Relaxed surfaces of Ba3In4Bi4 (Immm)

Miller indices refer to the conventional cell with roughly a = 4.9 Å, b = 9.9 Å, c = 16.8 Å. A slab's termination, or an adsorbate's site, needn't be the most stable one. Unless it was free, the lattice is the bulk crystal's, which may come from another functional.

A (121) slab with H added as an adsorbate (9 Ba, 12 Bi, 1 H and 12 In atoms), relaxed in RPBE with the first 22 atoms held:
34
Lattice="10.1916 0 0 -2.915 12.0356 0 0 0 24.6034" pbc="T T F"
In 3.098 10.689 6.585
Bi 6.837 1.751 7.086
Bi 1.87 3.202 7.28
In 9.119 4.123 7.301
Ba 1.729 6.993 7.543
In 8.211 7.598 7.718
Bi 5.3 8.66 7.656
Ba 7.142 11.966 7.765
Ba 5.245 4.917 8.25
In 3.922 1.214 8.529
Bi 0.141 10.157 8.485
In 7.29 2.17 10.094
Bi 8.258 5.28 10.295
Ba 3.194 10.398 10.653
Bi 3.181 6.547 10.842
In 0.249 7.656 10.788
Ba 1.214 3.378 11.052
Bi 9.439 0.208 11.261
In -0.736 11.135 11.316
Ba 6.511 8.393 11.451
Bi 4.361 1.475 11.809
In 5.329 4.585 12.009
In 8.649 5.496 13.58
Bi -0.692 8.527 13.6
Ba 7.398 1.824 13.878
In 1.55 10.855 13.912
Ba 2.567 6.862 14.345
Bi 4.486 10.106 14.567
Ba -2.061 11.814 14.613
In 3.485 2.735 14.748
Bi 0.526 3.57 14.811
Bi 5.776 4.997 15.044
H 0.513 11.695 15.245
In 6.62 8.065 15.532

A (121) slab with H added as an adsorbate (9 Ba, 12 Bi, 1 H and 12 In atoms), relaxed in RPBE with the first 22 atoms held:
34
Lattice="10.1916 0 0 -2.915 12.0356 0 0 0 24.6034" pbc="T T F"
In 3.098 10.689 6.585
Bi 6.837 1.751 7.086
Bi 1.87 3.202 7.28
In 9.119 4.123 7.301
Ba 1.729 6.993 7.543
In 8.211 7.598 7.718
Bi 5.3 8.66 7.656
Ba 7.142 11.966 7.765
Ba 5.245 4.917 8.25
In 3.922 1.214 8.529
Bi 0.141 10.157 8.485
In 7.29 2.17 10.094
Bi 8.258 5.28 10.295
Ba 3.194 10.398 10.653
Bi 3.181 6.547 10.842
In 0.249 7.656 10.788
Ba 1.214 3.378 11.052
Bi 9.439 0.208 11.261
In -0.736 11.135 11.316
Ba 6.511 8.393 11.451
Bi 4.361 1.475 11.809
In 5.329 4.585 12.009
In 8.775 5.51 13.611
Bi -0.59 8.652 13.574
Ba 7.413 1.888 13.838
Bi 4.329 10.18 14.301
Ba 2.603 6.85 14.363
In 1.443 11.284 14.376
Ba -2.318 11.634 14.749
In 3.54 2.635 14.848
Bi 0.618 3.468 14.872
Bi 5.76 5.028 15.045
In 6.567 8.181 15.113
H 7.428 9.348 16.329

A (121) slab with OH added as an adsorbate (9 Ba, 12 Bi, 1 H, 12 In and 1 O atoms), relaxed in RPBE with the first 22 atoms held:
35
Lattice="10.1916 0 0 -2.915 12.0356 0 0 0 24.6034" pbc="T T F"
In 3.098 10.689 6.585
Bi 6.837 1.751 7.086
Bi 1.87 3.202 7.28
In 9.119 4.123 7.301
Ba 1.729 6.993 7.543
In 8.211 7.598 7.718
Bi 5.3 8.66 7.656
Ba 7.142 11.966 7.765
Ba 5.245 4.917 8.25
In 3.922 1.214 8.529
Bi 0.141 10.157 8.485
In 7.29 2.17 10.094
Bi 8.258 5.28 10.295
Ba 3.194 10.398 10.653
Bi 3.181 6.547 10.842
In 0.249 7.656 10.788
Ba 1.214 3.378 11.052
Bi 9.439 0.208 11.261
In -0.736 11.135 11.316
Ba 6.511 8.393 11.451
Bi 4.361 1.475 11.809
In 5.329 4.585 12.009
In 8.758 5.565 13.52
Bi -0.699 8.649 13.602
Ba 7.501 1.778 14.228
Bi 4.33 9.962 14.179
Ba 2.543 6.843 14.317
In 1.518 11.091 14.357
In 3.58 2.755 14.727
Bi 0.676 3.736 14.771
Ba -2.167 11.972 14.8
Bi 5.908 5.074 14.96
In 6.59 8.185 15.518
O 8.902 0.652 16.004
H 5.476 11.955 16.389

A (121) slab with OH added as an adsorbate (9 Ba, 12 Bi, 1 H, 12 In and 1 O atoms), relaxed in RPBE with the first 22 atoms held:
35
Lattice="10.1916 0 0 -2.915 12.0356 0 0 0 24.6034" pbc="T T F"
In 3.098 10.689 6.585
Bi 6.837 1.751 7.086
Bi 1.87 3.202 7.28
In 9.119 4.123 7.301
Ba 1.729 6.993 7.543
In 8.211 7.598 7.718
Bi 5.3 8.66 7.656
Ba 7.142 11.966 7.765
Ba 5.245 4.917 8.25
In 3.922 1.214 8.529
Bi 0.141 10.157 8.485
In 7.29 2.17 10.094
Bi 8.258 5.28 10.295
Ba 3.194 10.398 10.653
Bi 3.181 6.547 10.842
In 0.249 7.656 10.788
Ba 1.214 3.378 11.052
Bi 9.439 0.208 11.261
In -0.736 11.135 11.316
Ba 6.511 8.393 11.451
Bi 4.361 1.475 11.809
In 5.329 4.585 12.009
In 8.672 5.491 13.554
Bi -0.678 8.523 13.583
Ba 7.407 1.784 13.849
In 1.555 10.82 14.044
Ba 2.585 6.83 14.361
Bi 4.522 10.067 14.582
In 3.494 2.765 14.73
Bi 0.542 3.586 14.822
Ba -2.075 11.784 14.777
Bi 5.822 4.965 15.035
In 6.666 8.016 15.537
O 0.202 11.442 15.78
H 0.712 11.866 16.488

A (121) slab (9 Ba, 12 Bi and 12 In atoms), relaxed in RPBE with the first 22 atoms held:
33
Lattice="10.1916 0 0 -2.915 12.0356 0 0 0 24.6034" pbc="T T F"
In 3.098 10.689 6.585
Bi 6.837 1.751 7.086
Bi 1.87 3.202 7.28
In 9.119 4.123 7.301
Ba 1.729 6.993 7.543
In 8.211 7.598 7.718
Bi 5.3 8.66 7.656
Ba 7.142 11.966 7.765
Ba 5.245 4.917 8.25
In 3.922 1.214 8.529
Bi 0.141 10.157 8.485
In 7.29 2.17 10.094
Bi 8.258 5.28 10.295
Ba 3.194 10.398 10.653
Bi 3.181 6.547 10.842
In 0.249 7.656 10.788
Ba 1.214 3.378 11.052
Bi 9.439 0.208 11.261
In -0.736 11.135 11.316
Ba 6.511 8.393 11.451
Bi 4.361 1.475 11.809
In 5.329 4.585 12.009
In 8.688 5.531 13.568
Bi -0.645 8.608 13.625
Ba 7.391 1.848 13.863
Ba 2.565 6.827 14.346
Bi 4.415 10.125 14.445
In 1.502 11.168 14.396
Ba -2.195 11.8 14.561
In 3.498 2.619 14.804
Bi 0.557 3.556 14.823
Bi 5.774 4.997 15.018
In 6.618 8.099 15.556
